Relaxed structures from a DFT study of these cases:
- isopropoxodimethylaluminium adsorbed on a full inhibitor layer of butanethiol (bound by BuSH → C4H9S* + ½ H2; 6.1 per nm²) on bare Cu(111)
- the reaction AlMe2(OiPr) → C5H12AlO* + H* (by C-H scission; AlMe2(OiPr) = isopropoxodimethylaluminium) at a full inhibitor layer of butanethiol (bound by BuSH → C4H9S* + ½ H2; 6.1 per nm²) on bare Cu(111)
- the reaction [C4H9S]* + AlMe2(OiPr) → Me* + [C4H9S]AlMe(OiPr) (AlMe2(OiPr) = isopropoxodimethylaluminium) at a full inhibitor layer of butanethiol (bound by BuSH → C4H9S* + ½ H2; 6.1 per nm²) on bare Cu(111)
- the reaction AlMe2(OiPr) → AlMe(OiPr)* + Me* (AlMe2(OiPr) = isopropoxodimethylaluminium) at a full inhibitor layer of butanethiol (bound by BuSH → C4H9S* + ½ H2; 6.1 per nm²) on bare Cu(111)
- isopropoxodimethylaluminium adsorbed on a full inhibitor layer of butanethiol (bound by BuSH → C4H9S* + ½ H2; 6.1 per nm²), less one molecule per cell, on bare Cu(111)
- the reaction [C4H9S]* + AlMe2(OiPr) → Me* + [C4H9S]AlMe(OiPr) (AlMe2(OiPr) = isopropoxodimethylaluminium) at a full inhibitor layer of butanethiol (bound by BuSH → C4H9S* + ½ H2; 6.1 per nm²), less one molecule per cell, on bare Cu(111)
- the reaction AlMe2(OiPr) → AlMe(OiPr)* + Me* (AlMe2(OiPr) = isopropoxodimethylaluminium) at a full inhibitor layer of butanethiol (bound by BuSH → C4H9S* + ½ H2; 6.1 per nm²), less one molecule per cell, on bare Cu(111)
- the reaction AlMe2(OiPr) → C5H12AlO* + H* (by C-H scission; AlMe2(OiPr) = isopropoxodimethylaluminium) at a full inhibitor layer of butanethiol (bound by BuSH → C4H9S* + ½ H2; 6.1 per nm²), less one molecule per cell, on bare Cu(111)

They can include metastable forms and reference structures, such as a clean host or a free molecule. Learned potentials proposed many of the starting structures, and made any amorphous part.

A slab (AlC41Cu108H94OS9), relaxed in r2SCAN+rVV10 with the first 54 atoms held:
254
Lattice="13.0813 0 0 -6.5407 11.3288 0 0 0 32.5" pbc="T T F"
Cu 2.907 0 6
Cu 7.267 0 6
Cu 11.628 0 6
Cu 0.727 1.259 6
Cu 5.087 1.259 6
Cu 9.448 1.259 6
Cu -1.454 2.518 6
Cu 2.907 2.518 6
Cu 7.267 2.518 6
Cu 0.727 3.776 6
Cu 5.087 3.776 6
Cu 9.448 3.776 6
Cu -1.454 5.035 6
Cu 2.907 5.035 6
Cu 7.267 5.035 6
Cu -3.634 6.294 6
Cu 0.727 6.294 6
Cu 5.087 6.294 6
Cu -1.454 7.553 6
Cu 2.907 7.553 6
Cu 7.267 7.553 6
Cu -3.634 8.811 6
Cu 0.727 8.811 6
Cu 5.087 8.811 6
Cu -5.814 10.07 6
Cu -1.453 10.07 6
Cu 2.907 10.07 6
Cu 1.454 0 8.056
Cu 5.814 0 8.056
Cu 10.174 0 8.056
Cu -0.727 1.259 8.056
Cu 3.634 1.259 8.056
Cu 7.994 1.259 8.056
Cu 1.454 2.518 8.056
Cu 5.814 2.518 8.056
Cu 10.174 2.518 8.056
Cu -0.727 3.776 8.056
Cu 3.634 3.776 8.056
Cu 7.994 3.776 8.056
Cu -2.907 5.035 8.056
Cu 1.454 5.035 8.056
Cu 5.814 5.035 8.056
Cu -0.727 6.294 8.056
Cu 3.634 6.294 8.056
Cu 7.994 6.294 8.056
Cu -2.907 7.553 8.056
Cu 1.454 7.553 8.056
Cu 5.814 7.553 8.056
Cu -5.087 8.811 8.056
Cu -0.727 8.811 8.056
Cu 3.634 8.811 8.056
Cu -2.907 10.07 8.056
Cu 1.454 10.07 8.056
Cu 5.814 10.07 8.056
Cu 2.166 1.249 10.135
Cu 6.526 1.249 10.133
Cu 10.885 1.249 10.133
Cu -0.004 2.516 10.092
Cu 4.356 2.515 10.094
Cu 8.717 2.517 10.093
Cu 2.178 3.756 10.093
Cu 6.539 3.757 10.094
Cu 10.899 3.758 10.093
Cu -0.014 5.025 10.133
Cu 4.348 5.025 10.133
Cu 8.708 5.026 10.131
Cu -2.184 6.294 10.092
Cu 2.176 6.292 10.092
Cu 6.537 6.292 10.093
Cu -0.002 7.534 10.095
Cu 4.359 7.532 10.096
Cu 8.718 7.534 10.095
Cu -2.195 8.802 10.134
Cu 2.166 8.801 10.133
Cu 6.525 8.801 10.134
Cu -4.365 10.069 10.093
Cu -0.004 10.068 10.094
Cu 4.356 10.067 10.092
Cu -2.183 11.31 10.096
Cu 2.178 11.31 10.094
Cu 6.538 11.31 10.093
Cu 0.73 1.254 12.146
Cu 5.095 1.254 12.148
Cu 9.45 1.255 12.147
Cu -1.445 2.559 12.142
Cu 2.913 2.558 12.148
Cu 7.277 2.561 12.143
Cu 0.733 3.724 12.143
Cu 5.094 3.724 12.146
Cu 9.459 3.724 12.144
Cu -1.451 5.031 12.144
Cu 2.914 5.028 12.141
Cu 7.279 5.03 12.143
Cu -3.624 6.337 12.142
Cu 0.734 6.333 12.145
Cu 5.096 6.329 12.15
Cu -1.446 7.501 12.146
Cu 2.916 7.496 12.145
Cu 7.272 7.499 12.146
Cu -3.629 8.807 12.146
Cu 0.733 8.805 12.148
Cu 5.087 8.803 12.15
Cu -5.809 10.112 12.144
Cu -1.447 10.111 12.146
Cu 2.915 10.112 12.142
Cu -3.629 11.277 12.148
Cu 0.734 11.274 12.144
Cu 5.093 11.274 12.142
S 3.587 1.253 13.918
S 7.918 1.25 13.915
S 12.285 1.252 13.911
S 1.406 5.029 13.912
S 5.786 5.022 13.919
S 10.099 5.032 13.919
S -0.784 8.804 13.917
S 3.545 8.809 13.918
S 7.932 8.804 13.913
H 9.709 0.349 15.247
H 0.996 2.139 15.249
H -1.15 4.153 15.213
H 3.231 4.174 15.229
H -1.171 5.923 15.23
H 3.2 5.944 15.228
H 5.349 7.927 15.249
H 5.347 9.697 15.244
H 0.999 0.369 15.251
H 5.36 0.372 15.286
H 5.363 2.143 15.275
H 9.719 2.119 15.252
H 7.576 4.149 15.27
C -1.792 5.03 15.335
C 2.584 5.048 15.338
H 7.573 5.919 15.255
H -3.371 7.906 15.264
H 0.994 7.909 15.271
H -3.352 9.677 15.254
H 0.998 9.679 15.276
C 9.081 1.237 15.353
C 0.364 1.253 15.352
C 4.727 1.259 15.377
C 6.942 5.034 15.366
C -3.995 8.799 15.359
C 0.362 8.795 15.371
C 4.715 8.811 15.352
C -0.427 1.253 16.646
C -2.552 5.006 16.647
C 1.807 5.034 16.64
H 3.26 0.398 16.686
H 7.627 0.369 16.674
H 11.991 0.38 16.665
C 8.296 1.238 16.651
C 3.925 1.27 16.664
H -1.086 2.129 16.668
H 3.269 2.148 16.677
H 7.644 2.12 16.682
H 1.162 4.148 16.666
H 9.872 4.128 16.67
H 5.501 4.167 16.699
C 6.155 5.046 16.662
H -3.214 5.879 16.703
H 1.132 5.898 16.67
H 5.488 5.917 16.674
H -1.105 7.925 16.675
H 3.274 7.938 16.682
H 7.621 7.95 16.679
C -4.79 8.817 16.651
C -0.435 8.794 16.662
C 3.933 8.814 16.652
H -5.441 9.7 16.663
H -1.088 9.675 16.687
H 3.27 9.687 16.676
H 9.853 0.347 17.842
H 1.123 0.371 17.848
H -0.944 4.128 17.775
H 3.387 4.185 17.83
H -0.984 5.873 17.846
H 3.349 5.932 17.847
H 7.71 5.946 17.848
H 5.502 7.951 17.848
H -3.228 9.686 17.849
H 5.491 9.697 17.846
H 5.465 0.394 17.888
C 0.464 1.246 17.883
C 9.196 1.223 17.883
C 4.808 1.271 17.91
H 1.129 2.117 17.858
H 5.474 2.141 17.881
H 9.862 2.093 17.854
H 7.712 4.198 17.886
C -1.623 4.983 17.856
C 2.707 5.044 17.871
C 7.05 5.072 17.898
H -3.252 7.94 17.877
H 1.11 7.902 17.867
C -3.902 8.822 17.891
C 0.451 8.777 17.903
C 4.835 8.82 17.883
H 1.116 9.648 17.886
H 12.087 0.374 19.237
C -0.329 1.24 19.184
C 8.409 1.217 19.186
C 4.004 1.281 19.204
H 10.074 4.012 19.218
H 1.278 4.122 19.212
C -2.377 4.906 19.178
C 1.915 5.01 19.17
C 6.256 5.101 19.198
H 5.588 5.966 19.232
C -0.35 8.764 19.199
C 4.052 8.817 19.189
C -4.698 8.856 19.189
H -5.356 9.729 19.226
H 7.771 0.331 19.258
H 3.358 0.4 19.274
H -0.951 2.136 19.272
H 7.756 2.092 19.256
H 3.36 2.163 19.263
H 5.636 4.206 19.303
H -3.026 5.777 19.316
H 1.262 5.883 19.261
H -1 7.886 19.251
H 3.417 7.93 19.266
H 7.752 7.968 19.29
H -0.991 9.648 19.275
H 3.4 9.692 19.261
H -1.664 4.861 20.011
H 2.57 4.991 20.044
H 0.332 1.209 20.053
H 9.07 1.225 20.056
H 4.657 1.286 20.08
H 6.913 5.154 20.069
H 0.302 8.748 20.075
H 4.719 8.826 20.054
H -4.039 8.896 20.059
H 8.476 3.635 21.073
H 0.808 3.438 21.362
H -2.23 7.42 21.562
H -1.357 2.436 22.04
H -3.948 7.333 21.964
C 8.741 3.813 22.119
C -2.956 6.977 22.249
Al -2.828 5.037 22.279
H 1.07 2.051 22.433
C 0.664 3.063 22.375
H 8.941 2.835 22.563
H 7.843 4.216 22.597
O -1.281 4.417 22.624
C -0.81 3.087 22.743
H 1.224 3.705 23.059
H -2.735 7.388 23.24
C -1.045 2.578 24.156
H -0.682 1.555 24.271
H 10.973 2.592 24.401
H -0.519 3.217 24.87

A slab (AlC41Cu108H94OS9), relaxed in r2SCAN+rVV10 with the first 54 atoms held:
254
Lattice="13.0813 0 0 -6.5407 11.3288 0 0 0 32.5" pbc="T T F"
Cu 2.907 0 6
Cu 7.267 0 6
Cu 11.628 0 6
Cu 0.727 1.259 6
Cu 5.087 1.259 6
Cu 9.448 1.259 6
Cu -1.454 2.518 6
Cu 2.907 2.518 6
Cu 7.267 2.518 6
Cu 0.727 3.776 6
Cu 5.087 3.776 6
Cu 9.448 3.776 6
Cu -1.454 5.035 6
Cu 2.907 5.035 6
Cu 7.267 5.035 6
Cu -3.634 6.294 6
Cu 0.727 6.294 6
Cu 5.087 6.294 6
Cu -1.454 7.553 6
Cu 2.907 7.553 6
Cu 7.267 7.553 6
Cu -3.634 8.811 6
Cu 0.727 8.811 6
Cu 5.087 8.811 6
Cu -5.814 10.07 6
Cu -1.453 10.07 6
Cu 2.907 10.07 6
Cu 1.454 0 8.056
Cu 5.814 0 8.056
Cu 10.174 0 8.056
Cu -0.727 1.259 8.056
Cu 3.634 1.259 8.056
Cu 7.994 1.259 8.056
Cu 1.454 2.518 8.056
Cu 5.814 2.518 8.056
Cu 10.174 2.518 8.056
Cu -0.727 3.776 8.056
Cu 3.634 3.776 8.056
Cu 7.994 3.776 8.056
Cu -2.907 5.035 8.056
Cu 1.454 5.035 8.056
Cu 5.814 5.035 8.056
Cu -0.727 6.294 8.056
Cu 3.634 6.294 8.056
Cu 7.994 6.294 8.056
Cu -2.907 7.553 8.056
Cu 1.454 7.553 8.056
Cu 5.814 7.553 8.056
Cu -5.087 8.811 8.056
Cu -0.727 8.811 8.056
Cu 3.634 8.811 8.056
Cu -2.907 10.07 8.056
Cu 1.454 10.07 8.056
Cu 5.814 10.07 8.056
Cu 10.894 1.248 10.128
Cu 2.162 1.253 10.133
Cu 6.527 1.258 10.115
Cu 0.001 2.522 10.083
Cu 4.35 2.511 10.074
Cu 8.721 2.512 10.113
Cu 2.181 3.761 10.093
Cu 6.552 3.752 10.112
Cu 10.898 3.758 10.093
Cu -0.018 5.03 10.131
Cu 4.347 5.035 10.113
Cu 8.714 5.024 10.126
Cu -2.18 6.299 10.082
Cu 2.17 6.288 10.074
Cu 6.541 6.287 10.112
Cu 0.002 7.538 10.093
Cu 4.372 7.528 10.113
Cu 8.718 7.535 10.093
Cu -2.198 8.807 10.132
Cu 2.166 8.811 10.116
Cu 6.533 8.801 10.128
Cu -4.36 10.074 10.084
Cu -0.01 10.063 10.075
Cu 4.36 10.063 10.113
Cu -2.179 11.314 10.094
Cu 2.191 11.305 10.111
Cu 6.538 11.312 10.093
Cu 0.719 1.272 12.149
Cu 5.085 1.274 12.139
Cu -1.426 2.581 12.133
Cu 5.066 3.742 12.08
Cu 0.731 3.752 12.134
Cu -1.466 5.046 12.145
Cu 2.905 5.048 12.134
Cu -3.604 6.356 12.132
Cu -1.447 7.523 12.131
Cu 2.886 7.516 12.081
Cu 7.289 7.495 12.148
Cu -3.641 8.823 12.149
Cu 0.723 8.824 12.142
Cu -5.788 10.136 12.13
Cu -3.628 11.302 12.135
Cu 0.707 11.292 12.082
Cu 5.11 11.273 12.15
Cu 9.497 1.236 12.154
Cu 7.268 2.518 12.201
Cu 2.901 2.572 12.154
Cu 9.473 3.719 12.152
Cu 7.317 5.013 12.153
Cu 0.721 6.347 12.153
Cu 5.089 6.289 12.203
Cu 5.135 8.788 12.157
Cu -1.458 10.126 12.152
Cu 2.907 10.069 12.202
S 3.59 1.302 13.919
S 8.112 1.269 13.934
S 12.205 1.334 13.929
S 5.946 5.049 13.941
S 1.419 5.079 13.918
S 9.974 5.097 13.933
S 3.751 8.83 13.94
S -0.787 8.851 13.916
S 7.845 8.88 13.919
H 0.936 2.402 15.116
H -1.221 6.085 15.081
H 3.23 6.113 15.142
H -3.385 9.863 15.122
H 5.357 2.36 15.183
H -1.231 4.32 15.23
H 7.648 6.139 15.247
H 0.973 9.908 15.189
H 0.99 0.64 15.283
H 5.432 0.59 15.297
C 0.334 1.513 15.321
C 4.765 1.455 15.347
H 9.859 2.24 15.273
H 3.257 4.343 15.288
C -1.852 5.217 15.289
C 2.615 5.228 15.328
H -3.448 8.105 15.327
H 1.039 8.139 15.311
C -4.047 9.019 15.333
H 5.493 9.821 15.273
C 8.783 2.127 15.431
H 8.327 3.12 15.442
C 6.583 5.964 15.419
H 6.068 6.927 15.429
C 0.375 9.006 15.352
C 4.415 9.715 15.425
H 3.964 10.71 15.416
H 8.93 0.341 16.614
C 3.974 1.504 16.641
C -0.411 1.612 16.641
H 3.306 2.373 16.624
H -1.058 2.497 16.626
H 6.869 4.212 16.629
C -2.561 5.333 16.628
C 1.837 5.322 16.626
H -3.168 6.247 16.639
H 1.213 6.223 16.608
H 4.549 7.951 16.642
C -0.426 9.064 16.64
C -4.811 9.197 16.633
H -1.074 9.948 16.624
H -5.372 10.139 16.598
H 3.321 0.625 16.698
H 12.005 0.75 16.749
H 7.387 1.161 16.742
C 8.467 1.332 16.683
H 1.142 4.477 16.69
H 9.82 4.499 16.744
C 6.331 5.166 16.685
H -1.1 8.199 16.686
H 7.523 8.402 16.729
H 3.006 8.775 16.743
C 4.087 8.944 16.689
H 5.268 4.915 16.753
H -0.904 6.195 17.706
H 1.194 0.811 17.824
C 0.526 1.679 17.844
H 5.517 2.437 17.821
H 1.179 2.554 17.754
H -0.962 4.45 17.765
C -1.589 5.347 17.803
H 3.424 6.186 17.8
H -3.157 9.986 17.767
H 1.113 9.966 17.848
H 5.52 0.685 17.89
C 4.86 1.561 17.882
H 10.028 2.173 17.906
H 3.35 4.436 17.87
C 2.729 5.34 17.863
C 6.757 5.92 17.942
H 7.83 6.142 17.888
H 1.11 8.214 17.879
H -3.332 8.252 17.877
C 0.453 9.092 17.887
C -3.902 9.188 17.859
H 5.638 9.815 17.904
C 8.943 2.029 17.956
H 8.504 3.033 17.997
H 6.248 6.891 17.966
C 4.553 9.667 17.95
H 4.111 10.67 17.97
H 9.003 0.255 19.209
C 8.579 1.262 19.222
C 4.059 1.603 19.177
C -0.216 1.722 19.174
H 3.402 2.478 19.208
H 6.954 4.183 19.232
C 6.449 5.153 19.222
C -2.299 5.413 19.15
C 1.933 5.422 19.159
H -2.903 6.321 19.237
H 1.322 6.329 19.19
H -1.004 8.233 19.249
C 4.186 8.924 19.229
C -0.354 9.111 19.179
C -4.671 9.349 19.164
H -0.995 9.996 19.233
H -5.236 10.286 19.177
H 3.426 0.717 19.277
H 12.216 0.849 19.289
H 7.495 1.161 19.32
H -0.847 2.612 19.252
H 1.256 4.568 19.26
H 10.119 4.552 19.282
H 5.376 4.963 19.315
H 4.639 7.929 19.253
H 7.693 8.534 19.299
H 3.103 8.793 19.308
H 0.478 1.735 20.018
H -1.56 5.411 19.961
H 2.587 5.432 20.033
H -4 9.352 20.025
H 4.713 1.648 20.051
H 8.95 1.766 20.116
H 6.771 5.703 20.109
H 0.296 9.118 20.057
H 4.525 9.464 20.116
H 8.397 3.878 21.281
H -3.997 7.408 21.497
H 0.197 5.907 21.595
H 1.013 3.565 21.684
H -2.273 7.742 21.682
C -3.118 7.197 22.112
Al -2.781 5.281 22.248
C 8.891 3.943 22.255
H 9.266 2.949 22.505
C 1.129 4.227 22.543
O -1.203 4.698 22.505
H 2.134 4.654 22.522
C 0.07 5.315 22.518
H 8.105 4.195 22.975
H -3.313 7.637 23.096
H 1.022 3.63 23.452
C 0.199 6.253 23.709
H 1.18 6.734 23.724
H -0.562 7.035 23.672
H 0.074 5.691 24.638

A slab (AlC37Cu108H85OS8), relaxed in r2SCAN+rVV10 with the first 54 atoms held:
240
Lattice="13.0813 0 0 -6.5407 11.3288 0 0 0 30" pbc="T T F"
Cu 2.907 0 6
Cu 7.267 0 6
Cu 11.628 0 6
Cu 0.727 1.259 6
Cu 5.087 1.259 6
Cu 9.448 1.259 6
Cu -1.454 2.518 6
Cu 2.907 2.518 6
Cu 7.267 2.518 6
Cu 0.727 3.776 6
Cu 5.087 3.776 6
Cu 9.448 3.776 6
Cu -1.454 5.035 6
Cu 2.907 5.035 6
Cu 7.267 5.035 6
Cu -3.634 6.294 6
Cu 0.727 6.294 6
Cu 5.087 6.294 6
Cu -1.454 7.553 6
Cu 2.907 7.553 6
Cu 7.267 7.553 6
Cu -3.634 8.811 6
Cu 0.727 8.811 6
Cu 5.087 8.811 6
Cu -5.814 10.07 6
Cu -1.453 10.07 6
Cu 2.907 10.07 6
Cu 1.454 0 8.056
Cu 5.814 0 8.056
Cu 10.174 0 8.056
Cu -0.727 1.259 8.056
Cu 3.634 1.259 8.056
Cu 7.994 1.259 8.056
Cu 1.454 2.518 8.056
Cu 5.814 2.518 8.056
Cu 10.174 2.518 8.056
Cu -0.727 3.776 8.056
Cu 3.634 3.776 8.056
Cu 7.994 3.776 8.056
Cu -2.907 5.035 8.056
Cu 1.454 5.035 8.056
Cu 5.814 5.035 8.056
Cu -0.727 6.294 8.056
Cu 3.634 6.294 8.056
Cu 7.994 6.294 8.056
Cu -2.907 7.553 8.056
Cu 1.454 7.553 8.056
Cu 5.814 7.553 8.056
Cu -5.087 8.811 8.056
Cu -0.727 8.811 8.056
Cu 3.634 8.811 8.056
Cu -2.907 10.07 8.056
Cu 1.454 10.07 8.056
Cu 5.814 10.07 8.056
Cu 2.152 1.241 10.109
Cu 6.536 1.232 10.13
Cu 10.887 1.236 10.128
Cu -0.013 2.5 10.071
Cu 4.376 2.503 10.133
Cu 8.72 2.51 10.107
Cu 6.526 3.736 10.11
Cu 2.181 3.753 10.059
Cu 10.891 3.76 10.085
Cu -0.026 5.042 10.119
Cu 4.367 5.013 10.103
Cu 8.731 5.019 10.108
Cu -2.192 6.3 10.105
Cu 2.179 6.299 10.117
Cu 6.512 6.286 10.127
Cu -0.013 7.528 10.078
Cu 4.359 7.507 10.131
Cu 8.719 7.524 10.101
Cu -2.197 8.811 10.12
Cu 2.188 8.787 10.11
Cu 6.547 8.796 10.127
Cu 0.006 10.048 10.114
Cu -4.363 10.07 10.096
Cu 4.372 10.052 10.103
Cu -2.186 11.306 10.089
Cu 2.181 11.31 10.091
Cu 6.534 11.302 10.111
Cu 2.855 0.054 12.134
Cu 9.462 1.239 12.146
Cu 2.881 2.53 12.093
Cu -1.454 2.556 12.096
Cu 0.729 3.783 12.067
Cu -1.447 5.037 12.148
Cu 2.881 4.993 12.067
Cu 7.291 4.988 12.061
Cu -1.503 7.581 12.133
Cu 5.145 8.746 12.133
Cu -3.645 8.814 12.132
Cu 0.76 8.753 12.116
Cu -5.802 10.097 12.149
Cu 2.905 10.07 12.104
Cu 5.087 1.227 12.173
Cu 0.719 1.284 12.166
Cu 7.258 2.545 12.163
Cu 5.069 3.723 12.234
Cu 9.459 3.726 12.182
Cu 0.759 6.25 12.18
Cu -3.616 6.281 12.179
Cu 7.263 7.42 12.165
Cu 2.935 7.461 12.218
Cu -1.419 10.049 12.158
Cu 0.749 11.235 12.154
Cu 5.074 11.252 12.174
Cu 5.085 6.195 12.269
S 12.353 1.127 13.916
S 7.993 1.237 13.903
S -0.115 7.647 13.906
S 7.985 8.645 13.899
S 3.766 8.818 13.901
S -2.283 11.245 13.918
S 10.261 4.854 14.031
H 2.81 2.44 14.311
H 1.459 3.596 14.304
S 5 4.835 14.267
H 7.2 3.977 14.706
H 7.17 5.747 14.725
H -0.912 3.661 14.94
H 0.231 9.844 14.852
C 2.177 3.071 14.951
H -0.676 5.424 14.98
C 6.652 4.848 15.077
H 2.449 6.714 15.056
H 1.126 0.303 15.228
H 4.927 1.878 15.193
C -1.376 4.614 15.198
H -3.574 7.282 15.178
H 5.75 8.587 15.246
C 0.354 8.835 15.247
H -3.152 9.006 15.244
H 9.805 0.488 15.286
C -3.973 8.29 15.329
C 0.045 0.309 15.385
C 4.858 0.811 15.421
C 9.077 1.293 15.407
H 9.605 2.25 15.361
C 4.698 8.378 15.443
H 1.418 8.65 15.394
H 6.238 10.605 15.376
H 4.578 7.298 15.548
H 5.87 0.434 15.57
H 1.596 2.394 15.577
Al 3.161 4.427 15.96
C 2.342 6.2 16.014
H 1.268 6.099 16.187
H -0.873 7.585 16.517
C -0.446 8.595 16.525
H -1.298 9.28 16.549
H 7.745 0.163 16.64
C 3.972 0.529 16.624
H 3.109 1.199 16.61
H -0.007 2.07 16.612
C -1.834 4.652 16.645
C 6.568 4.824 16.588
C -4.731 8.435 16.636
H 4.435 10.186 16.58
H -2.958 10.835 16.567
C -0.35 1.033 16.658
C 8.252 1.133 16.671
H 11.64 1.084 16.73
H 7.461 1.893 16.7
H 7.524 7.715 16.662
H 3.071 9.091 16.658
C 4.165 9.127 16.651
H -5.187 9.429 16.679
H 8.533 4.007 16.761
H -2.507 5.502 16.79
H 8.478 5.742 16.822
H 2.737 6.852 16.796
H 10.662 3.755 16.868
H 6.018 3.94 16.924
H 6.001 5.693 16.948
C 7.968 4.845 17.179
O 3.676 3.837 17.522
H 0.062 3.996 17.471
H -0.18 5.723 17.508
C -0.693 4.769 17.653
H 1.304 0.242 17.778
H -3.375 7.254 17.835
H 1.211 8.027 17.752
C 0.403 8.763 17.783
H -3.02 8.961 17.822
H 0.887 9.745 17.766
H 5.589 0.028 17.948
C 0.223 0.363 17.902
H 9.903 0.49 17.89
C 4.733 0.712 17.931
C 9.089 1.22 17.945
C -3.843 8.244 17.863
H 5.133 1.729 17.96
H 9.563 2.206 18.002
H 4.427 7.476 17.99
C 4.69 8.538 17.957
H 5.783 8.577 17.967
H 6.353 10.682 17.989
H 4.409 5.529 18.447
H 1.922 5.607 18.579
C 3.849 4.611 18.69
C 8 4.789 18.697
C 3.852 0.478 19.148
H 0.403 2.138 19.13
H 7.696 3.808 19.062
C -1.199 4.684 19.086
H 9 4.988 19.085
H 7.317 5.522 19.133
H -0.881 7.628 19.109
C -0.384 8.601 19.075
H -3.122 10.803 19.136
C 8.275 0.967 19.208
C -0.058 1.148 19.174
H 3.028 1.196 19.166
C -4.603 8.419 19.171
H 3.04 9.185 19.205
C 4.132 9.228 19.195
H -5.035 9.42 19.242
H -1.154 9.369 19.178
H 4.421 10.281 19.231
H 1.354 11.272 19.235
H 11.948 1.294 19.318
H 7.411 1.633 19.264
H 5.584 3.467 19.289
H -1.727 3.743 19.263
C 2.506 5.016 19.284
H -1.898 5.497 19.297
H 7.66 7.702 19.251
H 1.937 4.115 19.532
C 4.657 3.841 19.723
H -0.383 4.753 19.807
H 0.27 8.668 19.948
H -3.948 8.275 20.034
H 0.331 0.636 20.057
H 4.413 0.586 20.078
H 8.877 1.121 20.106
H 4.083 2.99 20.092
H 4.494 8.755 20.11
H 2.641 5.6 20.199
H 4.91 4.481 20.571
